Relaxed point defects in HfS2 (P-3m1)

Each is one defect in a periodic cell, named by the atoms that it adds and removes. Nearby atoms may have rearranged, and its site needn't be the most stable one. Unless it was free, the lattice is the bulk crystal's, which may come from another functional.

One S vacancy (Hf24S47), relaxed in r2SCAN:
71
Lattice="0 0 12.272 10.9428 6.3178 0 -10.9428 6.3178 0" pbc="T T T"
Hf -3.713 6.381 0.008
Hf 3.713 6.381 0.008
Hf -1.845 9.389 0.008
Hf 1.845 9.389 0.008
Hf -5.384 9.502 0.008
Hf 5.384 9.502 0.008
S -3.601 2.171 1.374
S 3.601 2.171 1.374
S -1.857 5.192 1.374
S 1.857 5.192 1.374
S -5.519 5.292 1.439
S 5.519 5.292 1.439
S 0 8.369 1.439
S -1.744 11.591 1.374
S 1.744 11.591 1.374
S -3.648 8.424 1.496
S 3.648 8.424 1.496
S -1.822 1.054 4.663
S 1.822 1.054 4.663
S -7.297 4.212 4.666
S -3.649 4.212 4.668
S 0 4.21 4.663
S 3.649 4.212 4.668
S 7.297 4.212 4.666
S -5.472 7.372 4.666
S -1.824 7.37 4.666
S 1.824 7.37 4.666
S 5.472 7.372 4.666
S 0 10.529 4.668
Hf -5.473 3.159 6.102
Hf -1.825 3.16 6.101
Hf 1.825 3.16 6.101
Hf 5.473 3.159 6.102
Hf -7.295 6.318 6.098
Hf -3.649 6.319 6.102
Hf 0 6.318 6.098
Hf 3.649 6.319 6.102
Hf 7.295 6.318 6.098
Hf -1.824 9.475 6.102
Hf 1.824 9.475 6.102
Hf 0 12.634 6.101
S -3.646 2.105 7.536
S 0 2.106 7.533
S 3.646 2.105 7.536
S -9.119 5.266 7.536
S -5.474 5.266 7.535
S -1.822 5.264 7.536
S 1.822 5.264 7.536
S 5.474 5.266 7.535
S 9.119 5.266 7.536
S -3.648 8.424 7.536
S 0 8.421 7.535
S 3.648 8.424 7.536
S -3.789 4.294 10.7
S 3.789 4.294 10.7
S 0 10.366 10.7
S -1.831 7.35 10.825
S 1.831 7.35 10.825
S -5.486 7.387 10.825
S 5.486 7.387 10.825
S -3.626 10.534 10.825
S 3.626 10.534 10.825
S -1.747 1.097 10.875
S 1.747 1.097 10.875
S 0 4.123 10.875
Hf -2.094 3.315 12.027
Hf 2.094 3.315 12.027
Hf 0 12.324 12.027
Hf -7.328 6.337 12.267
Hf 0 6.28 12.267
Hf 7.328 6.337 12.267
